Relaxed structures: Zn0.5Cd0.5Se/Hg0.5Zn0.5Se on InP(001)

Each layer is strained to the substrate's lattice, and an alloy is one quasirandom cell.

A superlattice of the two layers (Cd12Hg12Se48Zn24), relaxed in r2SCAN:
96
Lattice="8.3226 0 0 0 8.3226 0 0 0 35.3272" pbc="T T T"
Zn 0.005 0.01 0.765
Cd 0.003 4.17 0.773
Cd 4.142 8.311 0.81
Cd 4.142 4.172 0.861
Se 6.366 0.096 2.234
Se 1.946 8.292 2.291
Se 6.259 4.069 2.395
Se 2.05 4.179 2.444
Zn 2.038 2.035 3.69
Zn 6.287 2.037 3.728
Zn 2.032 6.277 3.744
Cd 6.296 6.295 3.789
Se 4.15 1.954 4.986
Se 0.014 2.071 5.122
Se 4.034 6.346 5.142
Se 0.136 6.235 5.284
Zn 0.037 0.039 6.53
Zn 4.116 0.038 6.512
Zn 0.037 4.105 6.545
Cd 4.11 4.1 6.534
Se 6.239 0.004 7.785
Se 2.077 0.122 7.918
Se 6.354 4.159 7.929
Se 1.954 4.044 8.065
Zn 2.043 2.032 9.454
Cd 6.31 2.027 9.473
Cd 2.029 6.296 9.452
Cd 6.306 6.299 9.466
Se 4.052 2.051 10.831
Se 0.139 1.936 11.005
Se 4.163 6.26 10.981
Se 0.012 6.367 11.155
Cd 4.104 0.05 12.544
Cd 0.062 4.103 12.516
Cd 4.099 4.103 12.461
Zn 0.054 0.041 12.577
Se 6.34 0.146 13.953
Se 6.218 4.02 13.996
Se 1.984 0.021 14.126
Se 2.11 4.146 14.173
Cd 6.234 6.256 15.374
Zn 2.097 2.077 15.524
Zn 6.229 2.075 15.464
Zn 2.094 6.254 15.458
Se 8.297 2.186 16.807
Se 0.089 6.137 16.84
Se 4.19 2.06 16.872
Se 4.078 6.268 16.894
Zn 4.167 4.17 18.206
Hg 8.278 0.009 18.326
Zn 8.309 4.16 18.258
Zn 4.156 8.321 18.257
Se 2.092 4.141 19.532
Se 6.224 4.282 19.593
Se 2.212 0.022 19.711
Se 6.071 8.217 19.783
Hg 6.198 2.157 21.186
Hg 2.146 6.186 21.24
Zn 6.205 6.194 21.165
Hg 2.153 2.152 21.269
Se 8.188 6.223 22.594
Se 8.312 2.077 22.777
Se 4.325 6.079 22.753
Se 4.193 2.198 22.941
Zn 4.202 4.196 24.327
Hg 8.246 4.207 24.348
Hg 4.21 8.24 24.288
Hg 8.251 8.249 24.313
Se 2.202 4.308 25.723
Se 6.09 4.165 25.886
Se 2.078 8.203 25.873
Se 6.23 0.003 26.029
Hg 2.154 2.142 27.272
Zn 6.202 2.125 27.283
Zn 2.135 6.209 27.262
Zn 6.197 6.207 27.271
Se 0.002 6.08 28.507
Se 8.205 2.221 28.667
Se 4.168 6.228 28.683
Se 4.309 2.095 28.841
Hg 8.258 8.256 30.017
Zn 4.204 4.212 30.127
Zn 8.284 4.207 30.08
Zn 4.2 8.274 30.076
Se 2.062 4.203 31.361
Se 2.178 8.301 31.419
Se 6.271 4.328 31.525
Se 6.126 8.184 31.593
Hg 2.076 2.111 32.967
Hg 6.263 2.116 32.988
Hg 2.069 6.24 33.093
Zn 6.262 6.245 33.086
Se 4.287 6.217 34.54
Se 0.026 1.98 34.647
Se 4.148 2.104 34.596
Se 8.206 6.354 34.604
